Relaxed structures from a DFT study of a vacancy of N beside a vacancy of N in free-standing monolayer h-BN

They can include metastable forms and reference structures, such as a clean host or a free molecule. Learned potentials proposed many of the starting structures, and made any amorphous part.

A slab (B81N79, charge -1, net moment 1 μB), relaxed in r2SCAN+rVV10:
160
Lattice="22.4948 0 0 -11.2474 19.4811 0 0 0 16" pbc="T T F"
N 5.047 1.403 7.632
B 6.275 2.139 7.649
N -7.41 18.711 7.642
B -6.182 19.447 7.639
N 2.572 1.363 7.657
N 7.527 1.421 7.659
N 10.009 1.433 7.709
B 1.23 1.901 7.725
B 3.786 2.111 7.651
B 8.761 2.155 7.682
N 3.752 3.541 7.681
N 6.25 3.583 7.665
N 8.74 3.601 7.685
B 2.447 4.177 7.731
B 4.984 4.286 7.686
B 7.486 4.318 7.682
B 9.978 4.334 7.72
N 4.97 5.73 7.717
N 7.475 5.765 7.701
N 9.969 5.782 7.727
B 6.214 6.472 7.72
B 8.718 6.5 7.718
N 6.222 7.922 7.746
N 8.72 7.949 7.734
B 7.468 8.664 7.748
N -7.477 14.428 7.75
B -6.213 15.127 7.736
B -8.724 15.163 7.743
N -8.705 16.597 7.714
N -6.196 16.562 7.698
N -3.704 16.564 7.72
B -9.947 17.349 7.729
B -7.44 17.283 7.682
B -4.949 17.285 7.69
B -2.458 17.291 7.725
N -4.94 18.726 7.658
N -2.459 18.736 7.7
N -9.909 18.775 7.708
B -8.641 19.427 7.662
B -3.705 19.458 7.67
B -1.22 19.468 7.72
B 12.518 0 7.793
B 0.217 0.222 7.759
N 12.493 1.445 7.8
B 11.247 2.166 7.753
N 1.228 3.369 7.752
N 11.223 3.612 7.755
B -0.098 3.99 7.849
B 12.46 4.345 7.829
N 2.446 5.645 7.767
N 12.455 5.792 7.83
B 1.163 6.329 7.831
B 3.689 6.409 7.755
B 11.213 6.513 7.772
N 1.21 7.82 7.846
N 3.714 7.871 7.784
N 11.215 7.96 7.771
B 2.455 8.574 7.821
B 4.961 8.624 7.776
B 9.968 8.682 7.752
B 12.465 8.686 7.807
N 2.487 10.043 7.832
N 4.986 10.083 7.798
N 7.483 10.117 7.768
N 9.977 10.132 7.76
N 12.473 10.132 7.789
N 14.976 10.122 7.845
B 1.244 10.769 7.846
B 3.734 10.795 7.821
B 6.233 10.835 7.791
B 13.73 10.847 7.803
B 16.241 10.821 7.848
B 8.731 10.858 7.769
B 11.228 10.86 7.772
N -3.731 12.237 7.827
N -1.231 12.224 7.837
N 1.265 12.228 7.839
N -6.242 12.262 7.803
N 3.761 12.255 7.83
N 6.259 12.292 7.808
N 8.748 12.312 7.783
N 11.238 12.309 7.772
N 13.74 12.29 7.781
B -7.49 12.99 7.778
B -4.978 12.963 7.797
B -2.476 12.951 7.816
B 0.019 12.952 7.828
B 2.513 12.97 7.833
B 5.01 13.009 7.825
B 7.507 13.047 7.802
B 9.996 13.048 7.78
B 12.494 13.026 7.771
N -4.966 14.404 7.761
N -2.466 14.398 7.784
N 0.031 14.403 7.808
N 2.53 14.423 7.829
N 5.035 14.466 7.834
N 7.535 14.507 7.816
N 10.013 14.503 7.787
N 12.504 14.471 7.763
B -3.713 15.121 7.755
B -1.216 15.124 7.783
B 1.279 15.138 7.812
B 3.78 15.17 7.833
B 6.288 15.229 7.833
B 11.263 15.227 7.773
B 8.785 15.269 7.807
N -1.212 16.57 7.757
N 1.284 16.586 7.799
N 3.79 16.617 7.836
N 6.313 16.684 7.849
N 8.821 16.737 7.82
N 11.28 16.68 7.769
B 0.034 17.302 7.77
B 2.533 17.324 7.819
B 10.077 17.509 7.8
N 0.028 18.748 7.755
N 2.524 18.767 7.827
N 10.146 19.008 7.813
B 15.02 0.024 7.885
B 17.543 0.078 7.945
B 20.126 0.298 7.9
N 14.979 1.462 7.941
B 13.731 2.178 7.885
N 13.694 3.623 7.909
N -0.073 5.561 7.885
B 13.701 6.519 7.906
N -1.27 7.845 7.944
N 13.708 7.965 7.869
B -0.025 8.566 7.883
B 14.964 8.68 7.9
N -0.003 10.034 7.866
N -5.008 10.096 7.895
N -2.497 10.056 7.9
B -3.741 10.789 7.876
B -1.243 10.769 7.868
B 5.043 17.368 7.856
B 7.573 17.47 7.854
N 5.037 18.806 7.889
N 7.6 18.926 7.897
N 20.06 1.749 8
B -1.534 3.129 7.993
B 14.926 4.355 8.03
N 14.933 5.802 8.022
B -1.291 6.36 7.995
N -3.782 7.927 8.036
N 16.203 7.963 7.989
B -2.507 8.598 7.963
B 17.474 8.654 7.978
N 17.474 1.499 8.065
B 16.216 2.199 8.061
N 16.145 3.637 8.146
B 16.187 6.524 8.08
B 18.709 2.259 8.158
B 19.846 4.285 8.226
N -2.578 5.739 8.163
N 17.411 5.813 8.21
B 18.696 6.482 8.152
B 17.37 4.374 8.267
N 18.564 3.665 8.368

A slab (B81N79, charge -1, net moment 1 μB), relaxed in HSE06:
160
Lattice="22.4557 0 0 -11.2278 19.4472 0 0 0 16" pbc="T T F"
N 2.567 1.362 7.704
N 5.037 1.402 7.675
N 7.512 1.42 7.679
N 9.99 1.431 7.71
B 3.778 2.108 7.693
B 6.262 2.137 7.676
B 8.744 2.152 7.688
B 11.225 2.163 7.742
N 3.743 3.536 7.71
N 6.237 3.578 7.681
N 8.723 3.596 7.682
N 11.201 3.607 7.735
B 4.973 4.28 7.704
B 7.471 4.312 7.683
B 9.958 4.328 7.704
N 4.959 5.722 7.725
N 7.459 5.756 7.694
N 9.949 5.773 7.706
B 6.2 6.463 7.718
B 8.701 6.49 7.702
B 11.191 6.503 7.744
N 6.209 7.91 7.739
N 8.703 7.937 7.715
N 11.193 7.948 7.743
B 7.453 8.651 7.734
B 9.949 8.669 7.729
N 9.957 10.116 7.739
N -6.186 16.534 7.731
N -3.698 16.536 7.746
N -8.691 16.569 7.743
B -7.428 17.254 7.721
B -4.942 17.256 7.722
B -2.455 17.262 7.746
N -9.893 18.744 7.744
N -7.398 18.68 7.692
N -4.932 18.694 7.694
N -2.456 18.704 7.719
B -8.627 19.394 7.709
B -6.172 19.414 7.683
B -3.7 19.426 7.695
B -1.219 19.435 7.729
B 12.495 0.001 7.791
B 0.217 0.221 7.784
N 12.469 1.443 7.787
B 1.227 1.899 7.757
N 1.224 3.362 7.777
B 2.44 4.17 7.755
B 12.436 4.339 7.797
N 2.44 5.636 7.784
N 12.431 5.783 7.795
B 1.159 6.319 7.847
B 3.68 6.398 7.766
N 3.706 7.858 7.791
N 13.682 7.953 7.837
B 2.449 8.56 7.832
B 4.95 8.61 7.775
B 12.442 8.673 7.78
N 2.482 10.026 7.844
N 4.975 10.066 7.796
N 7.468 10.101 7.754
N 12.449 10.116 7.769
N 14.948 10.107 7.833
B 3.726 10.777 7.826
B 6.221 10.817 7.784
B 8.713 10.841 7.753
B 11.206 10.843 7.754
B 13.704 10.83 7.792
B 16.211 10.804 7.848
N -6.233 12.243 7.813
N -3.726 12.217 7.846
N 3.754 12.234 7.837
N 6.246 12.273 7.803
N 8.731 12.292 7.77
N 11.217 12.289 7.76
N 13.714 12.271 7.778
B -4.971 12.941 7.815
B -2.472 12.93 7.839
B 0.018 12.931 7.849
B 2.507 12.949 7.846
B -7.479 12.969 7.786
B 5 12.988 7.826
B 7.493 13.026 7.795
B 9.977 13.028 7.77
B 12.47 13.005 7.768
N -7.465 14.404 7.767
N -4.959 14.38 7.784
N -2.463 14.374 7.807
N 0.03 14.379 7.829
N 2.524 14.399 7.842
N 5.026 14.442 7.837
N 12.481 14.448 7.768
N 7.521 14.484 7.812
N 9.994 14.48 7.783
B -8.71 15.138 7.759
B -6.204 15.102 7.761
B -3.707 15.096 7.779
B -1.215 15.099 7.804
B 1.276 15.113 7.828
B 3.772 15.145 7.841
B 6.276 15.204 7.833
B 8.769 15.245 7.805
B 11.241 15.203 7.777
N -1.211 16.543 7.776
N 1.281 16.558 7.812
N 3.782 16.589 7.842
N 8.804 16.71 7.823
N 11.259 16.653 7.781
B -9.931 17.32 7.755
B 0.033 17.273 7.783
B 2.528 17.294 7.826
B 10.059 17.482 7.808
N 0.026 18.716 7.762
N 2.518 18.735 7.826
N 10.128 18.977 7.825
B 14.993 0.024 7.876
B 17.511 0.079 7.937
B 20.09 0.299 7.903
N 14.951 1.461 7.918
B 13.706 2.175 7.86
N 13.668 3.618 7.872
B -0.099 3.985 7.867
N -0.075 5.55 7.9
B 13.675 6.51 7.868
N 1.207 7.807 7.861
B -0.025 8.553 7.898
B 14.936 8.667 7.876
N -2.494 10.04 7.914
N -0.003 10.018 7.885
N -5.001 10.081 7.897
B -3.735 10.772 7.888
B -1.242 10.752 7.887
B 1.241 10.752 7.862
N -1.229 12.204 7.86
N 1.262 12.208 7.856
N 6.302 16.657 7.851
B 5.034 17.338 7.858
B 7.559 17.441 7.855
N 5.028 18.774 7.885
N 7.587 18.895 7.897
N 17.442 1.497 8.042
N 20.026 1.749 7.995
B 16.186 2.197 8.03
B -1.535 3.118 7.993
B 14.897 4.35 7.986
N 14.905 5.793 7.977
B -1.289 6.351 7.998
B 16.156 6.515 8.04
N -1.269 7.832 7.954
N -3.777 7.915 8.027
N 16.173 7.951 7.962
B -2.503 8.585 7.968
B 17.442 8.641 7.966
B 18.675 2.256 8.133
N 16.114 3.632 8.101
N -2.576 5.731 8.144
B 18.661 6.473 8.128
B 19.807 4.28 8.199
B 17.336 4.369 8.221
N 17.378 5.805 8.168
N 18.527 3.661 8.325

A slab (B81N79, charge -2, net moment 2 μB), relaxed in r2SCAN+rVV10:
160
Lattice="22.4948 0 0 -11.2474 19.4811 0 0 0 16" pbc="T T F"
N 5.046 1.404 7.528
N -7.412 18.711 7.535
B -6.182 19.446 7.536
N 2.57 1.364 7.557
N 7.528 1.422 7.594
B 3.786 2.111 7.552
B 6.276 2.139 7.567
N 3.75 3.542 7.595
N 6.25 3.583 7.591
B 4.984 4.287 7.61
B 7.487 4.318 7.641
N -8.706 16.596 7.636
N -6.197 16.561 7.619
B -7.44 17.282 7.592
B -4.949 17.284 7.615
N -4.94 18.725 7.566
N -9.912 18.776 7.622
B -8.642 19.426 7.561
B -3.704 19.458 7.604
B 0.217 0.221 7.701
N 10.009 1.434 7.716
B 1.229 1.901 7.656
B 8.762 2.155 7.658
N 1.224 3.369 7.697
N 8.741 3.602 7.671
B 2.445 4.178 7.666
B 9.978 4.335 7.748
N 2.443 5.645 7.717
N 4.969 5.731 7.653
N 7.475 5.765 7.667
B 3.688 6.409 7.701
B 6.214 6.473 7.672
B 8.719 6.5 7.717
N 3.713 7.871 7.74
N 6.221 7.922 7.701
N 8.721 7.949 7.73
B 4.961 8.624 7.732
B 7.469 8.664 7.72
N 7.482 10.117 7.736
N -7.478 14.427 7.717
N -4.967 14.403 7.738
N 12.504 14.471 7.729
B -6.214 15.126 7.691
B -3.714 15.121 7.729
B -8.724 15.162 7.694
B 11.262 15.226 7.733
N -3.705 16.563 7.671
N -1.213 16.571 7.75
N 11.279 16.681 7.717
B -9.948 17.348 7.656
B -2.459 17.292 7.693
N -2.46 18.736 7.662
B -1.221 19.469 7.717
B 12.516 0.001 7.844
B 11.245 2.167 7.801
N 11.223 3.613 7.816
B -0.1 3.99 7.836
N 9.969 5.782 7.76
B 1.162 6.329 7.812
B 11.212 6.513 7.837
N 1.209 7.819 7.836
N 11.214 7.96 7.828
B 2.454 8.574 7.797
B 9.968 8.682 7.773
N 2.486 10.042 7.816
N 4.985 10.083 7.758
N 9.977 10.132 7.768
N 12.473 10.132 7.842
B 1.243 10.77 7.848
B 3.734 10.795 7.796
B 6.234 10.834 7.755
B 8.731 10.857 7.751
B 11.228 10.859 7.792
N 1.264 12.228 7.844
N -6.243 12.262 7.834
N 3.761 12.255 7.813
N 6.258 12.293 7.774
N 8.747 12.312 7.756
N 11.238 12.309 7.77
N 13.739 12.29 7.8
B -7.491 12.989 7.785
B -4.98 12.963 7.812
B -2.477 12.952 7.834
B 0.018 12.953 7.842
B 2.512 12.971 7.832
B 5.01 13.009 7.803
B 7.507 13.046 7.771
B 9.996 13.047 7.759
B 12.493 13.025 7.766
N -2.468 14.398 7.78
N 0.03 14.403 7.819
N 2.529 14.424 7.836
N 5.035 14.466 7.822
N 7.534 14.508 7.787
N 10.012 14.504 7.754
B -1.218 15.125 7.783
B 1.278 15.139 7.826
B 3.779 15.17 7.839
B 6.288 15.229 7.818
B 8.785 15.268 7.777
N 1.283 16.586 7.821
N 6.313 16.686 7.849
N 8.82 16.739 7.793
B 0.032 17.303 7.783
B 7.572 17.47 7.848
B 10.077 17.509 7.761
N 0.027 18.749 7.777
N 10.144 19.01 7.779
B 20.125 0.299 7.902
N 12.492 1.445 7.871
B 12.457 4.345 7.922
N -0.076 5.56 7.887
N 12.454 5.792 7.927
B -0.026 8.566 7.9
B 12.464 8.686 7.88
N -0.004 10.034 7.884
N 14.975 10.122 7.925
B -3.743 10.791 7.933
B -1.244 10.77 7.9
B 13.729 10.847 7.856
B 16.239 10.823 7.914
N -3.733 12.236 7.858
N -1.232 12.224 7.86
N 3.789 16.618 7.858
B 2.531 17.324 7.853
B 5.042 17.368 7.879
N 2.523 18.768 7.882
N 5.037 18.807 7.937
N 7.6 18.928 7.911
B 15.018 0.024 7.953
B 17.542 0.078 7.992
N 14.978 1.462 8.036
N 20.059 1.75 8.027
B 13.728 2.178 7.981
B -1.536 3.129 8.016
N 13.693 3.623 8.02
B -1.291 6.359 8.036
B 13.699 6.52 8.018
N -1.271 7.844 7.986
N 13.706 7.965 7.973
B -2.508 8.599 8.028
B 14.962 8.681 8.003
N -5.009 10.096 7.975
N -2.498 10.055 7.954
N 17.475 1.498 8.143
N 14.932 5.801 8.149
N -3.781 7.927 8.132
N 16.203 7.963 8.106
B 17.473 8.656 8.078
B 16.215 2.198 8.164
B 18.711 2.257 8.229
B 14.924 4.355 8.153
N -2.574 5.738 8.241
B 16.186 6.525 8.205
N 16.146 3.635 8.271
B 19.849 4.283 8.3
N 17.413 5.812 8.336
B 18.697 6.483 8.254
B 17.373 4.372 8.389
N 18.57 3.661 8.472

A slab (B81N79, charge -2), relaxed in r2SCAN+rVV10:
160
Lattice="22.4948 0 0 -11.2474 19.4811 0 0 0 16" pbc="T T F"
N 2.569 1.364 7.612
N 5.047 1.403 7.586
N 7.528 1.421 7.617
B 3.777 2.113 7.594
B 6.271 2.14 7.597
B 8.76 2.155 7.648
N 3.757 3.543 7.597
N 6.253 3.583 7.599
N 8.742 3.601 7.646
B 2.433 4.171 7.644
B 4.978 4.284 7.607
B 7.485 4.317 7.625
N 4.972 5.733 7.634
N 7.477 5.765 7.639
B 6.209 6.471 7.647
N -7.41 18.712 7.621
N -4.94 18.726 7.629
B -8.647 19.432 7.631
B -6.186 19.449 7.608
B -3.707 19.459 7.638
B 0.21 0.254 7.708
N 10.009 1.432 7.689
B 1.207 1.906 7.663
B 11.247 2.165 7.745
N 1.241 3.379 7.664
N 11.225 3.612 7.747
B 9.979 4.333 7.695
N 2.448 5.652 7.696
N 9.971 5.781 7.7
B 3.68 6.405 7.681
B 8.718 6.499 7.672
N 3.714 7.875 7.72
N 6.223 7.925 7.675
N 8.723 7.949 7.686
B 4.957 8.623 7.709
B 7.467 8.664 7.687
B 9.97 8.681 7.719
N 4.985 10.085 7.737
N 7.483 10.119 7.707
N 9.978 10.133 7.722
B 6.232 10.835 7.73
B 8.731 10.86 7.718
B 11.229 10.862 7.745
N 8.747 12.314 7.73
N 11.239 12.311 7.739
B 12.494 13.03 7.745
B 7.506 13.05 7.748
B 9.996 13.054 7.735
N -7.477 14.429 7.731
N 10.012 14.506 7.74
N 12.504 14.474 7.73
B -6.215 15.129 7.719
B -3.715 15.122 7.743
B -8.725 15.169 7.716
B 11.261 15.238 7.731
N -8.705 16.599 7.687
N -6.196 16.562 7.677
N -3.705 16.564 7.701
N -1.215 16.571 7.745
N 11.278 16.685 7.726
B -7.442 17.287 7.66
B -4.952 17.287 7.667
B -2.461 17.292 7.706
B -9.95 17.363 7.696
N -2.461 18.736 7.676
N 0.024 18.747 7.747
N -9.911 18.78 7.675
B -1.222 19.468 7.703
B 12.516 -0.001 7.793
N 12.491 1.443 7.804
B -0.119 3.964 7.831
B 12.464 4.342 7.832
N 12.458 5.79 7.832
B 1.155 6.323 7.796
B 11.217 6.511 7.76
N 1.209 7.825 7.819
N 11.217 7.96 7.756
B 2.451 8.572 7.777
B 12.469 8.684 7.803
N 2.486 10.046 7.795
N 12.475 10.132 7.78
B 1.242 10.77 7.826
B 3.732 10.794 7.773
B 13.733 10.847 7.801
N -3.732 12.238 7.834
N -1.232 12.228 7.838
N 1.263 12.231 7.821
N -6.242 12.263 7.806
N 3.759 12.256 7.789
N 6.257 12.294 7.751
N 13.741 12.291 7.769
B -7.49 12.992 7.769
B -4.978 12.963 7.798
B -2.477 12.952 7.818
B 0.017 12.953 7.82
B 2.51 12.97 7.807
B 5.008 13.01 7.778
N -4.967 14.404 7.75
N -2.468 14.4 7.777
N 0.027 14.404 7.8
N 2.525 14.423 7.808
N 5.031 14.464 7.795
N 7.532 14.508 7.766
B -1.219 15.125 7.774
B 1.276 15.138 7.8
B 3.776 15.17 7.808
B 6.284 15.23 7.793
B 8.784 15.277 7.76
N 1.279 16.585 7.791
N 3.783 16.614 7.821
N 6.305 16.68 7.82
N 8.816 16.739 7.778
B 0.031 17.302 7.761
B 2.529 17.323 7.813
B 5.038 17.366 7.841
B 7.566 17.472 7.825
B 10.075 17.526 7.757
N 2.518 18.764 7.83
N 10.139 19.014 7.771
B 15.016 0.021 7.894
B 20.117 0.299 7.891
B 13.732 2.175 7.898
N 13.696 3.62 7.921
N -0.074 5.566 7.879
B 13.708 6.515 7.918
N 13.71 7.963 7.881
B -0.025 8.566 7.878
B 14.971 8.677 7.919
N -0.003 10.04 7.86
N -5.006 10.096 7.918
N -2.497 10.06 7.918
N 14.978 10.121 7.857
B -3.739 10.789 7.893
B -1.244 10.77 7.873
B 16.244 10.82 7.861
N 5.028 18.801 7.89
N 7.586 18.916 7.885
B 17.538 0.074 7.952
N 14.974 1.458 7.961
N 20.052 1.731 8.013
B -1.517 3.123 8.011
B 14.934 4.35 8.05
N 14.937 5.798 8.041
B -1.286 6.356 8.015
N -1.269 7.851 7.959
N 16.207 7.961 8.016
B -2.503 8.596 7.986
B 17.482 8.649 8.007
N 17.469 1.49 8.098
B 16.219 2.194 8.089
B 16.199 6.516 8.108
N -3.777 7.926 8.07
B 18.715 2.25 8.192
N 16.148 3.631 8.176
N -2.567 5.736 8.204
N 17.417 5.808 8.248
B 18.713 6.471 8.192
B 19.882 4.262 8.258
B 17.388 4.361 8.308
N 18.572 3.654 8.414

A slab (B81N79, charge -2), relaxed in HSE06:
160
Lattice="22.4557 0 0 -11.2278 19.4472 0 0 0 16" pbc="T T F"
N 5.038 1.402 7.518
N -7.4 18.68 7.526
B -6.175 19.416 7.523
N 2.564 1.364 7.565
N 7.515 1.42 7.583
B 3.773 2.112 7.553
B 6.262 2.138 7.558
N 3.747 3.537 7.6
N 6.24 3.578 7.59
B 4.968 4.279 7.616
B 7.472 4.312 7.643
N -6.187 16.534 7.61
N -8.692 16.57 7.639
B -7.431 17.257 7.585
B -4.943 17.257 7.604
N -9.896 18.747 7.642
N -4.931 18.694 7.551
B -8.634 19.4 7.567
B -3.7 19.426 7.592
B 0.21 0.241 7.729
N 9.991 1.432 7.718
B 1.216 1.909 7.683
B 8.745 2.153 7.654
N 1.235 3.368 7.729
N 8.726 3.596 7.671
B 2.428 4.164 7.691
N 4.961 5.723 7.673
N 7.462 5.756 7.677
B 3.671 6.395 7.734
B 6.197 6.461 7.691
B 8.702 6.489 7.729
N 6.21 7.911 7.729
N 8.706 7.936 7.75
B 7.452 8.65 7.745
N -7.465 14.404 7.718
N -4.96 14.38 7.738
N 12.481 14.449 7.743
B -8.711 15.142 7.699
B -6.205 15.103 7.688
B -3.709 15.097 7.73
N -3.699 16.536 7.664
N 11.257 16.656 7.74
B -9.934 17.329 7.672
B -2.457 17.263 7.69
N -2.456 18.705 7.656
B -1.22 19.436 7.72
B 11.226 2.163 7.811
N 11.203 3.607 7.826
B 9.961 4.327 7.754
N 2.441 5.64 7.755
N 9.952 5.772 7.77
B 11.195 6.501 7.849
N 3.706 7.861 7.781
N 11.196 7.947 7.842
B 2.445 8.558 7.842
B 4.946 8.609 7.768
B 9.951 8.667 7.792
N 4.975 10.068 7.799
N 7.469 10.102 7.769
N 9.959 10.116 7.789
B 3.724 10.777 7.838
B 6.22 10.817 7.792
B 8.714 10.841 7.78
B 11.209 10.843 7.81
N -6.232 12.243 7.841
N 6.246 12.273 7.815
N 8.731 12.293 7.788
N 11.218 12.29 7.79
N 13.716 12.27 7.81
B -4.971 12.942 7.818
B -2.474 12.931 7.85
B -7.478 12.969 7.79
B 4.999 12.988 7.845
B 7.492 13.028 7.808
B 9.977 13.031 7.786
B 12.471 13.008 7.781
N -2.465 14.376 7.79
N 0.027 14.381 7.843
N 7.519 14.484 7.827
N 9.993 14.482 7.784
B -1.218 15.1 7.797
B 11.24 15.21 7.755
B 8.768 15.251 7.814
N -1.213 16.544 7.758
N 1.276 16.558 7.847
N 8.802 16.712 7.834
B 0.03 17.274 7.798
B 10.057 17.495 7.796
N 0.024 18.716 7.789
N 10.125 18.981 7.817
B 12.493 0.001 7.864
N 12.468 1.442 7.889
B -0.126 3.961 7.898
B 12.439 4.336 7.936
N -0.076 5.558 7.945
N 12.433 5.782 7.939
B 1.149 6.313 7.862
N 1.206 7.812 7.885
B -0.026 8.554 7.945
B 12.446 8.67 7.893
N -0.004 10.025 7.926
N 2.481 10.029 7.86
N 12.452 10.116 7.856
N 14.95 10.106 7.935
B -1.242 10.754 7.934
B 1.239 10.753 7.89
B 13.708 10.829 7.867
B 16.215 10.803 7.925
N -3.727 12.219 7.872
N -1.231 12.209 7.886
N 1.26 12.212 7.882
N 3.752 12.236 7.855
B 0.016 12.932 7.87
B 2.505 12.95 7.871
N 2.521 14.4 7.873
N 5.023 14.441 7.865
B 1.273 15.114 7.855
B 3.769 15.145 7.878
B 6.273 15.205 7.862
N 3.776 16.587 7.898
N 6.296 16.653 7.895
B 2.524 17.294 7.885
B 5.029 17.338 7.924
B 7.554 17.444 7.894
N 2.513 18.734 7.912
B 14.99 0.022 7.991
B 17.508 0.076 8.039
B 20.082 0.304 7.955
B 13.706 2.173 8.005
N 13.669 3.615 8.04
B 13.681 6.506 8.031
N -1.267 7.841 8.029
N 13.684 7.951 7.984
B 14.943 8.664 8.016
N -2.493 10.045 7.984
N -4.999 10.082 7.991
B -3.734 10.773 7.953
N 5.02 18.769 7.983
N 7.576 18.887 7.96
N 14.947 1.456 8.071
N 20.019 1.731 8.078
B -1.519 3.12 8.056
B -1.283 6.349 8.083
N 16.177 7.95 8.119
B -2.499 8.585 8.059
B 17.45 8.637 8.094
N 17.439 1.489 8.189
B 16.19 2.191 8.196
B 14.905 4.344 8.171
N 14.908 5.791 8.163
B 16.169 6.508 8.215
N -3.771 7.916 8.155
B 18.685 2.249 8.267
N 16.118 3.626 8.293
B 19.847 4.259 8.307
N -2.562 5.731 8.27
N 17.387 5.801 8.343
B 18.68 6.464 8.273
B 17.358 4.356 8.402
N 18.542 3.65 8.482

A slab (B81N79, charge +2), relaxed in HSE06:
160
Lattice="22.4557 0 0 -11.2278 19.4472 0 0 0 16" pbc="T T F"
N 4.962 5.751 7.948
N 7.466 5.759 7.93
N 9.969 5.763 7.929
N 12.47 5.765 7.947
B 6.222 6.479 7.932
B 8.72 6.482 7.921
B 11.217 6.484 7.931
N 6.22 7.916 7.926
N 8.719 7.921 7.912
N 11.218 7.923 7.924
B 4.978 8.638 7.945
B 7.474 8.641 7.918
B 9.969 8.642 7.917
B 12.464 8.645 7.943
N 7.475 10.082 7.924
N 9.971 10.083 7.923
B 6.231 10.803 7.944
B 8.724 10.801 7.927
B 11.219 10.801 7.942
N 8.728 12.246 7.942
B 4.986 0.005 8.043
B 7.482 0.007 8.044
B 9.982 0.008 8.04
B 12.485 0.011 8.032
B 14.988 0.015 8.022
B 17.492 0.021 8.013
B 19.997 0.038 8.008
N 2.402 1.436 8.019
N 4.945 1.445 8.018
N 7.464 1.447 8.015
N 9.976 1.449 8.011
N 12.487 1.452 8.009
N 15.002 1.458 8.009
N 17.53 1.47 8.009
N 20.112 1.533 8.01
B 1.171 2.14 8.009
B -1.129 2.235 8.013
B 3.702 2.161 8.006
B 6.216 2.163 8.001
B 8.723 2.165 7.997
B 11.228 2.167 7.996
B 13.733 2.171 7.999
B 16.241 2.177 8.003
B 18.76 2.182 8.008
N 1.159 3.556 7.995
N 3.693 3.59 7.982
N 6.208 3.6 7.971
N 8.718 3.604 7.965
N 11.224 3.606 7.968
N 13.731 3.609 7.979
N 16.238 3.613 7.994
N 18.753 3.611 8.005
B -0.062 4.274 8.005
B 2.464 4.309 7.983
B 4.968 4.318 7.965
B 7.47 4.322 7.954
B 9.971 4.324 7.953
B 12.47 4.327 7.963
B 14.967 4.333 7.982
B 17.455 4.345 8
B 19.886 4.395 8.012
N -0.055 5.692 8.009
N 2.456 5.733 7.976
N -2.489 5.765 8.02
N 14.969 5.768 7.974
N 17.467 5.769 8.003
B -1.252 6.502 8.022
B 1.223 6.456 7.996
B 3.724 6.473 7.96
B 13.711 6.489 7.958
B 16.201 6.497 7.991
B 18.686 6.508 8.018
N -3.747 7.926 8.029
N -1.253 7.915 8.033
N 1.224 7.89 8.004
N 3.722 7.906 7.961
N 13.716 7.926 7.958
N 16.213 7.928 7.999
B -0.003 8.646 8.027
B 2.482 8.631 7.988
B -2.503 8.655 8.041
B 14.958 8.65 7.984
B 17.452 8.656 8.022
N -4.995 10.087 8.038
N -0.003 10.077 8.041
N 2.485 10.07 8
N 4.98 10.078 7.954
N 12.468 10.085 7.952
N 14.964 10.087 7.997
B 1.247 10.806 8.029
B 3.737 10.802 7.984
B 13.714 10.804 7.982
B 16.21 10.809 8.027
N -6.242 12.248 8.044
N 1.25 12.245 8.043
N 3.743 12.245 7.999
N 6.236 12.247 7.959
N 11.222 12.245 7.959
N 13.718 12.246 7.999
B 2.498 12.971 8.028
B 4.991 12.969 7.986
B 7.483 12.965 7.957
B 9.975 12.959 7.957
B 12.47 12.958 7.987
B 14.966 12.963 8.031
N -7.489 14.408 8.046
N 2.505 14.414 8.04
N 5.001 14.418 8.001
N 7.491 14.416 7.974
N 9.98 14.41 7.975
N 12.472 14.406 8.005
B 3.752 15.136 8.025
B 6.247 15.137 7.993
B 8.736 15.125 7.98
B 11.227 15.112 7.996
B 13.722 15.115 8.032
N -8.737 16.569 8.041
N 3.763 16.584 8.031
N 6.264 16.593 8.005
N 8.748 16.586 7.993
N 11.23 16.572 8.009
B 2.507 17.299 8.043
B 5.007 17.302 8.019
B 7.506 17.306 8.002
B 9.991 17.273 8.003
B 12.479 17.258 8.028
N -9.979 18.739 8.031
N -7.5 18.734 8.048
N 0.008 18.739 8.048
N 2.516 18.744 8.034
N 5.026 18.753 8.02
N 7.538 18.777 8.008
N 10.004 18.765 8.008
B -8.723 19.442 8.034
B 11.25 19.354 8.018
N -2.498 10.083 8.056
B -3.748 10.812 8.057
B -1.248 10.81 8.058
N -3.744 12.248 8.073
N -1.246 12.246 8.072
B -4.993 12.969 8.067
B -2.495 12.971 8.08
B 0.003 12.971 8.065
N -4.993 14.41 8.078
N -2.494 14.411 8.088
N 0.006 14.412 8.073
B -6.239 15.125 8.067
B -3.742 15.131 8.086
B -1.243 15.133 8.083
B 1.255 15.135 8.059
N -6.244 16.572 8.07
N -3.746 16.575 8.083
N -1.243 16.576 8.078
N 1.26 16.579 8.059
B -7.484 17.281 8.055
B -4.99 17.291 8.073
B -2.493 17.294 8.075
B 0.007 17.296 8.064
N -5.002 18.736 8.057
N -2.498 18.737 8.057
